Relaxed structures from a DFT study of a C dangling bond (backed by three Si) near the interface of SiO2 on the polar faces of 4H-SiC (model 4)

They can include metastable forms and reference structures, such as a clean host or a free molecule. Learned potentials proposed many of the starting structures, and made any amorphous part.

A reaction's end (C92H9O62Si118, net moment 1 μB), relaxed in r2SCAN:
281
Lattice="11.0972 0 0 -0.4268 11.089 0 -0.2095 -0.4619 25.8273" pbc="T T T"
C 8.882 4.117 0.65
C 10.209 9.221 0.572
C 1.647 0.394 0.72
C 9.737 1.121 0.725
C 6.71 1.912 0.694
C 0.761 3.327 0.715
C 7.176 9.959 0.692
C 4.18 10.663 0.748
C 3.768 2.571 0.835
C 5.919 4.71 0.816
C 2.946 5.531 0.782
C -0.04 6.277 0.767
C 8.029 7.021 0.812
C 5.069 7.734 0.834
C 2.183 8.557 0.766
Si 6.314 0.147 1.262
Si 8.45 2.368 1.304
Si 10.594 4.566 1.346
Si 1.682 6.786 1.313
Si 9.765 7.519 1.307
Si 0.806 9.747 1.311
Si 8.917 10.459 1.27
Si 3.349 0.839 1.383
Si 0.351 1.605 1.35
Si 2.478 3.814 1.36
Si 7.623 5.293 1.387
Si 4.644 6.003 1.368
Si 6.764 8.238 1.398
Si 5.443 3.052 1.522
Si 3.84 8.969 1.52
C 6.351 0.125 3.202
C 0.364 1.596 3.24
C 8.472 2.346 3.218
C 10.603 4.555 3.24
C 1.663 6.788 3.227
C 9.763 7.519 3.22
C 0.797 9.722 3.218
C 8.912 10.459 3.192
C 3.356 0.844 3.272
C 2.491 3.811 3.26
C 7.625 5.288 3.274
C 4.657 6.015 3.271
C 6.776 8.255 3.279
C 5.477 3.057 3.356
C 3.81 8.984 3.354
Si 9.751 1.102 3.847
Si 1.643 0.359 3.87
Si 6.781 1.83 3.891
Si 3.76 2.571 3.916
Si 0.784 3.322 3.874
Si 8.905 4.058 3.881
Si 5.925 4.795 3.919
Si 2.933 5.539 3.871
Si -0.053 6.289 3.852
Si 8.063 7.021 3.88
Si 5.085 7.74 3.922
Si 2.076 8.496 3.889
Si 10.185 9.235 3.852
Si 7.203 9.984 3.857
Si 4.23 10.724 3.901
C 9.753 1.101 5.748
C -0.057 6.282 5.746
C 10.184 9.24 5.747
C 1.646 0.362 5.76
C 6.782 1.835 5.78
C 3.776 2.575 5.79
C 0.787 3.319 5.76
C 8.907 4.053 5.769
C 5.927 4.797 5.792
C 2.931 5.541 5.758
C 8.057 7.017 5.768
C 5.075 7.752 5.794
C 2.073 8.5 5.771
C 7.202 9.983 5.755
C 4.225 10.722 5.782
Si 8.057 0.608 6.41
Si 5.072 1.349 6.419
Si 2.067 2.092 6.4
Si 10.183 2.822 6.402
Si 7.207 3.561 6.416
Si 4.211 4.306 6.397
Si 1.22 5.045 6.381
Si 9.335 5.781 6.391
Si 6.35 6.521 6.416
Si 3.358 7.264 6.399
Si 0.364 8.007 6.391
Si 8.479 8.748 6.39
Si 5.501 9.486 6.412
Si 2.509 10.227 6.398
Si 10.608 10.964 6.388
C -0.059 -0.117 8.283
C 8.055 0.609 8.309
C 5.074 1.346 8.313
C 2.072 2.102 8.286
C 10.184 2.82 8.307
C 7.208 3.562 8.313
C 4.216 4.301 8.277
C 1.222 5.045 8.267
C 9.33 5.78 8.284
C 6.338 6.522 8.3
C 3.359 7.263 8.286
C 0.364 8.008 8.286
C 8.475 8.747 8.285
C 5.5 9.486 8.313
C 2.511 10.229 8.289
Si 1.655 0.379 8.9
Si 9.755 1.095 8.945
Si 6.78 1.841 8.948
Si 3.787 2.581 8.904
Si 0.792 3.333 8.923
Si 8.917 4.059 8.941
Si 5.917 4.791 8.918
Si 2.934 5.527 8.888
Si -0.057 6.27 8.894
Si 8.044 7.015 8.9
Si 5.061 7.761 8.927
Si 2.082 8.499 8.902
Si 10.181 9.251 8.903
Si 7.209 9.978 8.944
Si 4.215 10.71 8.945
C 1.662 0.392 10.771
C 6.78 1.843 10.846
C 3.792 2.575 10.775
C 0.792 3.341 10.82
C 8.922 4.064 10.847
C 5.91 4.785 10.801
C 2.938 5.514 10.755
C -0.051 6.27 10.768
C 8.038 7.014 10.769
C 5.057 7.764 10.822
C 2.082 8.496 10.78
C 10.186 9.257 10.783
C 7.21 9.98 10.848
C 9.749 1.092 10.853
C 4.213 10.704 10.853
Si 9.762 7.513 11.34
Si 3.367 0.88 11.442
Si 0.368 1.607 11.422
Si 2.524 3.787 11.421
Si 7.612 5.288 11.424
Si 4.626 6.027 11.404
Si 1.667 6.75 11.364
Si 6.776 8.252 11.44
Si 0.811 9.756 11.37
Si 6.353 0.12 11.489
Si 8.485 2.344 11.498
Si 5.47 3.059 11.451
Si 10.627 4.583 11.502
Si 3.762 8.976 11.491
Si 8.916 10.447 11.526
C 1.702 6.697 13.206
C 9.755 7.511 13.159
C 0.852 9.804 13.214
C 0.354 1.613 13.28
C 2.637 3.67 13.322
C 7.573 5.275 13.306
C 4.606 6.03 13.275
C 6.783 8.244 13.332
C 6.352 0.122 13.389
C 3.404 1.031 13.36
C 8.467 2.357 13.421
C 5.317 3.013 13.37
C 10.654 4.608 13.51
C 3.741 8.977 13.469
C 8.924 10.417 13.558
C 3.78 2.577 13.792
Si 8.103 7.014 13.833
Si 1.672 0.423 13.881
Si 5.818 4.774 13.904
Si 2.938 5.462 13.881
Si 0.007 6.479 13.949
Si 5.093 7.707 13.942
Si 1.908 8.427 13.942
Si 9.784 1.111 14.016
Si 6.734 1.861 14.016
Si 0.866 3.288 13.97
Si 8.866 4.111 14.029
Si 10.354 9.106 13.954
Si 4.192 10.758 13.983
Si 7.14 9.939 14.073
H 3.762 2.593 14.885
C 0.387 8.014 15.165
O 8.427 6.972 15.447
O 1.501 0.452 15.53
O 5.649 4.892 15.534
O 2.817 5.431 15.513
O 10.06 1.222 15.65
O 6.922 1.919 15.646
O 0.894 3.03 15.615
O 5.365 7.497 15.559
O 4.247 10.682 15.627
O 8.594 4.338 15.653
O 6.761 9.861 15.701
Si 0.477 1.551 16.186
H 0.389 8.072 16.247
Si 8.443 5.733 16.498
Si 5.599 6.198 16.518
Si 5.446 10.214 16.622
Si 2.886 5.491 17.122
Si 6.713 1.851 17.243
O 7.033 6.01 17.308
O 9.771 5.72 17.405
O 1.431 6.099 17.526
O 4.294 6.259 17.484
O 6.249 0.356 17.588
O 5.501 2.858 17.578
O 0.587 1.484 17.773
O 4.865 9.191 17.759
O 3.174 4.103 17.906
O 8.005 2.042 18.217
Si -0.037 6.207 18.226
O -0.373 7.767 18.537
Si 4.452 3.43 18.658
O 10.501 10.395 19.106
Si 0.239 0.887 19.228
Si 4.556 9.626 19.304
O 3.894 -0.271 19.439
O 3.742 2.285 19.502
O 0.037 5.245 19.548
Si -0.023 8.957 19.574
O 5.382 4.314 19.674
O 1.579 8.985 19.709
O 10.114 1.789 19.808
Si 8.494 1.978 19.778
O 5.905 10.046 20.028
O 1.573 0.94 20.145
Si 3.193 0.965 20.2
O 2.257 6.452 20.215
O 4.024 8.356 20.164
O 7.915 3.383 20.392
Si 2.525 8.011 20.59
O 7.962 0.762 20.726
Si 1.081 5.452 20.748
Si 6.431 3.894 20.852
O 8.212 9.249 20.859
O 10.567 8.502 21.043
Si 7.055 10.348 21.073
O 1.796 4.149 21.402
O 5.8 2.607 21.596
O 8.597 6.76 21.748
Si 9.143 8.286 21.749
O 3.656 1.065 21.762
O 6.542 5.157 21.855
O 0.395 6.191 22.016
O 2.151 8.218 22.168
Si 4.569 2.157 22.52
O 6.582 10.069 22.603
Si 7.491 6.107 22.744
Si 2.436 4.371 22.896
O 3.774 3.503 22.95
Si 1.398 7.036 23.003
O 2.614 5.955 23.281
O 9.186 8.699 23.325
O 6.648 7.378 23.383
Si 6.263 8.95 23.738
O 5.201 1.539 23.888
O 8.22 5.153 23.88
O 4.655 9.045 23.954
O 2.966 -0.354 24.15
O 1.006 1.433 24.116
O 7.653 2.533 24.055
O 10.119 3.246 24.098
O 1.463 3.938 24.087
O 0.356 7.503 24.145
O -0.03 10.056 24.116
Si 10.335 8.662 24.502
Si 8.649 3.717 24.583
Si 1.47 -0.002 24.692
Si 0.475 2.844 24.695
H 9.317 7.042 24.74
Si 6.268 2.269 24.867
Si 3.473 9.624 24.881
O 7.058 9.45 25.064
O 5.744 3.833 25.224
O 2.472 8.318 25.207
H 9.535 0.663 25.453
H 2.772 5.081 25.519
H -0.231 5.79 25.499
H 3.623 2.12 25.568
H 7.729 6.545 25.551
H 4.805 7.281 25.569

A reaction's end (C92H9O62Si118, net moment 1 μB), relaxed in r2SCAN:
281
Lattice="11.0972 0 0 -0.4268 11.089 0 -0.2095 -0.4619 25.8273" pbc="T T T"
C 8.885 4.118 0.644
C 10.214 9.212 0.555
C 1.647 0.391 0.712
C 9.74 1.12 0.72
C 6.715 1.91 0.692
C 0.762 3.326 0.714
C 7.179 9.962 0.685
C 4.182 10.662 0.744
C 3.77 2.571 0.831
C 5.924 4.711 0.813
C 2.947 5.531 0.778
C -0.043 6.277 0.761
C 8.046 7.029 0.79
C 5.072 7.739 0.836
C 2.184 8.558 0.766
Si 6.317 0.147 1.261
Si 0.353 1.605 1.347
Si 8.453 2.368 1.3
Si 10.594 4.567 1.342
Si 1.681 6.785 1.306
Si 9.771 7.518 1.309
Si 0.806 9.744 1.311
Si 8.922 10.456 1.26
Si 3.351 0.839 1.378
Si 2.48 3.815 1.357
Si 7.63 5.302 1.374
Si 4.647 6.005 1.359
Si 6.773 8.237 1.385
Si 5.447 3.052 1.518
Si 3.842 8.97 1.519
C 6.352 0.125 3.2
C 0.366 1.596 3.237
C 8.473 2.348 3.214
C 10.605 4.556 3.237
C 1.665 6.788 3.221
C 9.767 7.522 3.218
C 0.798 9.723 3.216
C 8.915 10.46 3.185
C 3.357 0.844 3.268
C 2.493 3.811 3.256
C 7.628 5.292 3.264
C 4.659 6.015 3.264
C 6.78 8.255 3.269
C 5.48 3.057 3.351
C 3.811 8.985 3.352
Si 9.753 1.102 3.843
Si -0.051 6.29 3.849
Si 1.645 0.36 3.868
Si 6.783 1.831 3.888
Si 3.762 2.572 3.912
Si 0.785 3.323 3.871
Si 8.906 4.06 3.875
Si 5.928 4.797 3.912
Si 2.935 5.54 3.866
Si 8.065 7.023 3.875
Si 5.088 7.741 3.916
Si 2.077 8.496 3.885
Si 10.186 9.237 3.851
Si 7.206 9.984 3.851
Si 4.231 10.725 3.898
C 9.754 1.102 5.744
C -0.056 6.282 5.744
C 10.186 9.241 5.745
C 1.648 0.363 5.757
C 6.783 1.836 5.777
C 3.778 2.576 5.786
C 0.788 3.319 5.756
C 8.908 4.054 5.764
C 5.928 4.798 5.787
C 2.933 5.541 5.754
C 8.058 7.018 5.764
C 5.077 7.753 5.789
C 2.074 8.5 5.768
C 7.204 9.983 5.751
C 4.226 10.723 5.779
Si 8.058 0.608 6.407
Si 5.073 1.35 6.416
Si 2.068 2.093 6.397
Si 10.184 2.823 6.399
Si 7.208 3.562 6.412
Si 4.213 4.306 6.393
Si 1.222 5.046 6.378
Si 9.336 5.782 6.388
Si 6.351 6.522 6.412
Si 3.36 7.265 6.395
Si 0.366 8.007 6.388
Si 8.479 8.748 6.387
Si 5.503 9.486 6.409
Si 2.51 10.227 6.395
Si 10.609 10.965 6.385
C -0.058 -0.117 8.281
C 8.055 0.61 8.306
C 5.075 1.346 8.311
C 2.073 2.102 8.284
C 10.185 2.821 8.304
C 7.209 3.563 8.31
C 4.217 4.302 8.274
C 1.223 5.045 8.265
C 9.331 5.78 8.281
C 6.338 6.522 8.297
C 3.359 7.264 8.283
C 0.365 8.009 8.284
C 8.475 8.748 8.283
C 5.501 9.487 8.31
C 2.511 10.229 8.287
Si 1.656 0.38 8.898
Si 9.755 1.096 8.943
Si 6.78 1.842 8.946
Si 3.787 2.582 8.902
Si 0.793 3.333 8.92
Si 8.918 4.059 8.939
Si 5.917 4.792 8.916
Si 2.935 5.528 8.886
Si -0.056 6.27 8.891
Si 8.044 7.015 8.898
Si 5.062 7.762 8.925
Si 2.082 8.5 8.9
Si 10.181 9.252 8.901
Si 7.209 9.979 8.942
Si 4.215 10.71 8.943
C 1.662 0.393 10.769
C 6.78 1.844 10.844
C 3.791 2.576 10.774
C 0.792 3.341 10.818
C 8.922 4.064 10.845
C 5.91 4.786 10.799
C 2.938 5.514 10.753
C -0.051 6.27 10.765
C 8.037 7.014 10.768
C 5.057 7.764 10.82
C 2.082 8.496 10.778
C 10.185 9.257 10.781
C 7.21 9.981 10.846
C 9.748 1.093 10.851
C 4.213 10.705 10.851
Si 9.761 7.513 11.338
Si 3.367 0.88 11.441
Si 0.368 1.607 11.42
Si 2.523 3.788 11.421
Si 7.611 5.288 11.423
Si 4.625 6.027 11.402
Si 1.667 6.75 11.362
Si 6.776 8.252 11.438
Si 0.811 9.756 11.368
Si 6.353 0.12 11.488
Si 8.485 2.345 11.497
Si 5.47 3.059 11.45
Si 10.627 4.583 11.501
Si 3.761 8.976 11.489
Si 8.915 10.447 11.524
C 1.701 6.697 13.205
C 9.754 7.511 13.157
C 0.851 9.803 13.212
C 0.353 1.613 13.279
C 2.636 3.67 13.323
C 7.572 5.275 13.306
C 4.605 6.03 13.274
C 6.782 8.245 13.331
C 6.35 0.122 13.389
C 3.403 1.031 13.36
C 8.466 2.358 13.421
C 5.316 3.013 13.368
C 10.654 4.607 13.51
C 3.74 8.977 13.467
C 8.922 10.417 13.557
C 3.779 2.578 13.792
Si 8.102 7.015 13.831
Si 1.67 0.422 13.88
Si 5.817 4.775 13.904
Si 2.936 5.463 13.882
Si 0.006 6.479 13.947
Si 5.091 7.707 13.941
Si 1.906 8.427 13.941
Si 9.782 1.111 14.014
Si 6.733 1.861 14.015
Si 0.864 3.287 13.972
Si 8.866 4.112 14.03
Si 10.353 9.106 13.953
Si 4.191 10.758 13.984
Si 7.138 9.938 14.074
H 3.762 2.593 14.885
C 0.386 8.015 15.165
O 8.425 6.976 15.445
O 1.498 0.449 15.528
O 5.647 4.892 15.534
O 2.811 5.434 15.515
O 10.056 1.219 15.648
O 6.918 1.918 15.646
O 0.89 3.025 15.618
O 5.363 7.497 15.558
O 4.245 10.68 15.628
O 8.598 4.344 15.655
O 6.757 9.859 15.701
Si 0.472 1.545 16.186
H 0.388 8.072 16.246
Si 8.445 5.739 16.498
Si 5.598 6.199 16.517
Si 5.442 10.21 16.625
Si 2.883 5.495 17.125
Si 6.709 1.849 17.243
O 7.033 6.012 17.307
O 9.772 5.737 17.406
O 1.431 6.107 17.535
O 4.293 6.26 17.484
O 6.249 0.353 17.591
O 5.497 2.856 17.579
O 0.576 1.468 17.774
O 4.857 9.187 17.762
O 3.171 4.106 17.907
O 8.005 2.045 18.212
Si -0.037 6.211 18.238
O -0.374 7.764 18.58
Si 4.449 3.431 18.659
O 10.487 10.389 19.135
Si 0.233 0.88 19.235
Si 4.568 9.612 19.315
O 3.924 -0.269 19.461
O 3.737 2.285 19.501
O 0.035 5.235 19.55
Si -0.028 8.959 19.615
O 5.379 4.316 19.675
O 1.575 9.003 19.74
O 10.109 1.786 19.814
Si 8.489 1.98 19.774
O 5.945 9.985 20.015
O 1.577 0.932 20.14
Si 3.198 0.963 20.202
O 2.239 6.461 20.231
O 4.016 8.355 20.185
O 7.912 3.385 20.388
Si 2.515 8.017 20.615
O 7.939 0.765 20.712
Si 1.069 5.451 20.757
Si 6.429 3.896 20.852
O 8.247 9.278 20.939
O 10.577 8.508 21.093
Si 7.058 10.35 21.083
O 1.788 4.148 21.404
O 5.796 2.608 21.593
O 8.589 6.751 21.721
O 3.65 1.069 21.767
Si 9.154 8.267 21.799
O 6.541 5.154 21.86
O 0.374 6.182 22.025
O 2.13 8.216 22.194
Si 4.569 2.159 22.521
O 6.554 10.098 22.608
Si 7.494 6.112 22.74
Si 2.429 4.367 22.897
O 3.771 3.503 22.95
Si 1.372 7.028 23.018
O 2.593 5.952 23.282
O 6.658 7.403 23.354
O 9.187 8.574 23.405
Si 6.255 8.961 23.732
O 5.205 1.539 23.886
O 8.232 5.172 23.882
O 4.647 9.035 23.95
O 7.656 2.542 24.048
O 2.973 -0.346 24.146
O 1.003 1.436 24.111
O 10.12 3.25 24.093
O 1.465 3.935 24.093
O -0.018 10.065 24.078
H 4.905 5.751 24.177
O 0.327 7.472 24.173
Si 10.373 8.686 24.516
Si 8.65 3.73 24.576
Si 1.477 0.006 24.683
Si 0.471 2.846 24.696
Si 6.277 2.263 24.863
Si 3.471 9.624 24.878
O 7.044 9.471 25.057
O 5.75 3.822 25.226
O 2.458 8.326 25.203
H 9.537 0.668 25.448
H 2.773 5.079 25.515
H -0.255 5.798 25.494
H 7.796 6.567 25.526
H 3.625 2.121 25.564
H 4.805 7.285 25.57

A reaction's end (C92H7O62Si118, net moment 1 μB), relaxed in r2SCAN:
279
Lattice="11.0972 0 0 -0.4268 11.089 0 -0.2095 -0.4619 25.8273" pbc="T T T"
C 10.214 9.212 0.547
C 1.643 0.39 0.708
C 9.738 1.117 0.717
C 6.714 1.914 0.687
C 0.761 3.325 0.711
C 8.888 4.109 0.654
C 7.175 9.965 0.672
C 4.179 10.664 0.74
C 3.768 2.57 0.827
C 5.918 4.709 0.807
C 2.949 5.528 0.775
C -0.036 6.269 0.753
C 5.064 7.731 0.812
C 2.181 8.558 0.758
C 8.055 7.017 0.918
Si 6.314 0.15 1.255
Si 0.35 1.604 1.343
Si 8.452 2.363 1.3
Si 10.595 4.564 1.344
Si 1.684 6.783 1.3
Si 9.786 7.516 1.29
Si 0.804 9.744 1.306
Si 8.919 10.452 1.253
Si 3.347 0.838 1.374
Si 2.479 3.812 1.353
Si 7.626 5.282 1.37
Si 4.646 6.002 1.36
Si 6.762 8.24 1.355
Si 5.444 3.05 1.515
Si 3.84 8.969 1.509
C 6.349 0.126 3.194
C 0.364 1.595 3.233
C 8.472 2.343 3.213
C 10.604 4.554 3.237
C 1.665 6.787 3.216
C 9.772 7.521 3.215
C 0.796 9.723 3.211
C 8.913 10.457 3.179
C 3.355 0.843 3.264
C 5.477 3.055 3.348
C 2.491 3.809 3.254
C 7.623 5.282 3.269
C 4.657 6.014 3.262
C 6.773 8.256 3.257
C 3.809 8.983 3.343
Si 9.752 1.099 3.84
Si -0.049 6.287 3.846
Si 10.186 9.236 3.846
Si 7.203 9.984 3.842
Si 1.643 0.359 3.865
Si 6.781 1.829 3.885
Si 3.76 2.569 3.91
Si 0.785 3.321 3.869
Si 8.906 4.054 3.874
Si 5.923 4.793 3.912
Si 2.934 5.539 3.862
Si 8.062 7.021 3.859
Si 5.085 7.74 3.91
Si 2.076 8.495 3.88
Si 4.229 10.723 3.892
C 9.753 1.1 5.741
C -0.056 6.281 5.74
C 10.185 9.24 5.74
C 7.202 9.982 5.744
C 1.647 0.362 5.754
C 6.781 1.834 5.774
C 3.776 2.574 5.783
C 0.787 3.318 5.754
C 8.907 4.052 5.762
C 5.926 4.796 5.785
C 2.932 5.54 5.75
C 8.057 7.017 5.754
C 5.076 7.752 5.784
C 2.073 8.499 5.762
C 4.224 10.721 5.774
Si 8.057 0.606 6.403
Si 5.072 1.349 6.413
Si 2.067 2.091 6.395
Si 10.183 2.82 6.396
Si 7.207 3.561 6.41
Si 4.211 4.305 6.391
Si 1.221 5.045 6.375
Si 9.335 5.782 6.383
Si 6.351 6.521 6.406
Si 3.359 7.264 6.391
Si 0.365 8.006 6.384
Si 8.478 8.746 6.38
Si 5.502 9.485 6.404
Si 2.509 10.226 6.391
Si 10.608 10.964 6.382
C -0.059 -0.118 8.277
C 8.055 0.609 8.302
C 5.074 1.345 8.307
C 2.072 2.101 8.281
C 10.184 2.82 8.302
C 7.208 3.562 8.308
C 4.216 4.301 8.272
C 1.223 5.044 8.262
C 9.33 5.78 8.277
C 6.338 6.522 8.292
C 3.359 7.263 8.279
C 0.365 8.008 8.28
C 8.475 8.747 8.277
C 5.5 9.486 8.305
C 2.511 10.228 8.283
Si 1.655 0.379 8.895
Si 9.754 1.095 8.94
Si 6.78 1.841 8.943
Si 3.787 2.581 8.899
Si 0.793 3.332 8.918
Si 8.917 4.059 8.935
Si 5.917 4.791 8.913
Si 2.934 5.527 8.883
Si -0.057 6.27 8.888
Si 8.044 7.015 8.894
Si 5.061 7.761 8.921
Si 2.082 8.499 8.896
Si 10.18 9.251 8.897
Si 7.209 9.978 8.938
Si 4.215 10.709 8.94
C 1.662 0.392 10.766
C 9.748 1.092 10.849
C 6.78 1.844 10.841
C 3.792 2.576 10.771
C 0.792 3.341 10.816
C 8.922 4.064 10.842
C 5.91 4.786 10.796
C 2.938 5.514 10.751
C -0.051 6.27 10.762
C 8.037 7.014 10.764
C 5.057 7.764 10.817
C 2.082 8.495 10.775
C 10.185 9.256 10.777
C 7.209 9.981 10.842
C 4.213 10.705 10.848
Si 9.762 7.513 11.335
Si 3.367 0.88 11.437
Si 0.368 1.607 11.417
Si 5.47 3.059 11.448
Si 2.524 3.788 11.418
Si 7.612 5.288 11.42
Si 4.625 6.027 11.4
Si 1.667 6.749 11.36
Si 6.776 8.252 11.436
Si 0.811 9.755 11.365
Si 6.353 0.12 11.486
Si 8.485 2.345 11.495
Si 10.627 4.583 11.498
Si 3.761 8.976 11.486
Si 8.915 10.447 11.521
C 1.702 6.697 13.204
C 9.755 7.511 13.153
C 0.851 9.803 13.208
C 0.353 1.613 13.275
C 2.636 3.67 13.321
C 7.574 5.276 13.304
C 4.605 6.03 13.272
C 6.783 8.246 13.328
C 6.351 0.124 13.387
C 3.403 1.031 13.356
C 8.467 2.359 13.419
C 5.316 3.014 13.366
C 10.655 4.607 13.507
C 3.741 8.977 13.464
C 8.922 10.417 13.553
C 3.78 2.578 13.789
Si 8.104 7.016 13.829
Si 1.671 0.422 13.876
Si 5.819 4.776 13.902
Si 2.938 5.462 13.883
Si 0.007 6.479 13.945
Si 5.093 7.708 13.938
Si 1.907 8.427 13.938
Si 10.354 9.106 13.949
Si 9.782 1.11 14.011
Si 6.733 1.863 14.016
Si 0.865 3.286 13.971
Si 8.868 4.113 14.029
Si 4.19 10.759 13.979
Si 7.137 9.94 14.072
H 3.763 2.591 14.882
C 0.386 8.015 15.162
O 8.43 6.978 15.443
O 1.498 0.447 15.524
O 5.653 4.894 15.532
O 2.818 5.43 15.516
O 10.056 1.217 15.645
O 6.916 1.929 15.647
O 0.891 3.023 15.616
O 5.369 7.499 15.554
O 4.241 10.682 15.623
O 8.606 4.347 15.654
O 6.755 9.865 15.7
Si 0.472 1.541 16.184
H 0.388 8.073 16.243
Si 8.453 5.743 16.498
Si 5.605 6.202 16.515
Si 5.439 10.219 16.623
Si 2.891 5.499 17.127
Si 6.712 1.859 17.247
O 7.039 6.016 17.305
O 9.78 5.743 17.408
O 1.438 6.112 17.534
O 4.301 6.267 17.481
O 6.238 0.365 17.585
O 5.514 2.879 17.594
O 0.575 1.459 17.771
O 4.854 9.195 17.76
O 3.183 4.118 17.923
O 8.009 2.041 18.217
Si -0.028 6.216 18.239
O -0.362 7.771 18.578
Si 4.463 3.447 18.676
Si 0.235 0.884 19.238
O 10.485 10.392 19.154
Si 4.566 9.623 19.312
O 3.919 -0.261 19.454
O 3.751 2.293 19.508
O 0.047 5.243 19.553
Si -0.031 8.959 19.626
O 5.388 4.328 19.701
O 10.116 1.797 19.814
Si 8.495 1.981 19.78
O 1.572 9.014 19.762
O 5.946 10.007 20.003
O 1.581 0.946 20.137
Si 3.201 0.972 20.202
O 2.25 6.473 20.231
O 4.019 8.371 20.191
O 7.92 3.386 20.396
Si 2.52 8.027 20.625
O 7.96 0.759 20.718
Si 1.086 5.455 20.758
Si 6.44 3.895 20.875
O 8.236 9.259 20.931
O 10.566 8.488 21.095
Si 7.06 10.346 21.078
O 1.816 4.155 21.401
O 5.809 2.588 21.587
O 3.649 1.072 21.768
O 8.571 6.742 21.757
Si 9.142 8.256 21.804
O 6.552 5.127 21.917
O 0.394 6.174 22.033
O 2.138 8.214 22.206
Si 4.578 2.156 22.518
O 6.548 10.088 22.598
Si 7.483 6.114 22.793
O 3.797 3.512 22.945
Si 2.452 4.37 22.898
Si 1.386 7.023 23.029
O 2.612 5.952 23.301
O 6.621 7.395 23.383
O 9.178 8.582 23.406
Si 6.243 8.963 23.731
O 5.212 1.537 23.884
O 4.635 9.047 23.945
O 8.223 5.208 23.957
O 2.967 -0.33 24.145
O 0.97 1.43 24.108
O 7.657 2.566 24.051
O 10.122 3.286 24.097
O 1.487 3.917 24.086
O -0.012 10.055 24.069
O 0.323 7.464 24.172
Si 10.371 8.681 24.509
Si 8.651 3.749 24.595
Si 1.467 0.008 24.679
Si 0.469 2.852 24.691
Si 6.275 2.276 24.859
Si 3.462 9.634 24.873
O 7.032 9.506 25.044
O 5.729 3.83 25.218
O 2.448 8.336 25.195
H 9.533 0.668 25.444
H 2.777 5.075 25.512
H -0.246 5.786 25.486
H 4.784 7.272 25.548
H 3.625 2.12 25.561
